Relaxed crystal structures

Mg3PbSe (R-3m), relaxed in r2SCAN+rVV10:
{"group": "R-3m", "cell": {"a": 6.385, "c": 10.986}, "sites": [["Mg", "9e", 0.5, 0, 0], ["Pb", "3a", 0, 0, 0], ["Se", "3b", 0, 0, 0.5]]}

Sr3PbSe (Pm-3m), relaxed in r2SCAN+rVV10:
{"group": "Pm-3m", "cell": {"a": 5.794}, "sites": [["Sr", "3c", 0, 0.5, 0.5], ["Pb", "1a", 0, 0, 0], ["Se", "1b", 0.5, 0.5, 0.5]]}

Mg3PbS (Pm-3m), relaxed in r2SCAN+rVV10:
{"group": "Pm-3m", "cell": {"a": 4.822}, "sites": [["Mg", "3c", 0, 0.5, 0.5], ["Pb", "1a", 0, 0, 0], ["S", "1b", 0.5, 0.5, 0.5]]}

Ca3PbSe (Pm-3m), relaxed in r2SCAN+rVV10:
{"group": "Pm-3m", "cell": {"a": 5.445}, "sites": [["Ca", "3c", 0, 0.5, 0.5], ["Pb", "1a", 0, 0, 0], ["Se", "1b", 0.5, 0.5, 0.5]]}

Sr3PbSe (P4/mmm), relaxed in r2SCAN+rVV10:
{"group": "P4/mmm", "cell": {"a": 4.315, "c": 9.896}, "sites": [["Sr", "1a", 0, 0, 0], ["Sr", "2h", 0.5, 0.5, 0.321], ["Pb", "1b", 0, 0, 0.5], ["Se", "1c", 0.5, 0.5, 0]]}

Mg3PbSe (P-4m2), relaxed in r2SCAN+rVV10:
{"group": "P-4m2", "cell": {"a": 4.346, "c": 7.063}, "sites": [["Mg", "1b", 0.5, 0.5, 0], ["Mg", "2g", 0, 0.5, 0.2971], ["Pb", "1a", 0, 0, 0], ["Se", "1c", 0.5, 0.5, 0.5]]}

Ba3SiS (Pm-3m), relaxed in r2SCAN:
{"group": "Pm-3m", "cell": {"a": 5.938}, "sites": [["Ba", "3c", 0, 0.5, 0.5], ["Si", "1a", 0, 0, 0], ["S", "1b", 0.5, 0.5, 0.5]]}

Ba3SiO (Pm-3m), relaxed in r2SCAN:
{"group": "Pm-3m", "cell": {"a": 5.366}, "sites": [["Ba", "3c", 0, 0.5, 0.5], ["Si", "1a", 0, 0, 0], ["O", "1b", 0.5, 0.5, 0.5]]}

Ba3SiS (Pm-3m), relaxed in r2SCAN+rVV10:
{"group": "Pm-3m", "cell": {"a": 5.907}, "sites": [["Ba", "3c", 0, 0.5, 0.5], ["Si", "1a", 0, 0, 0], ["S", "1b", 0.5, 0.5, 0.5]]}
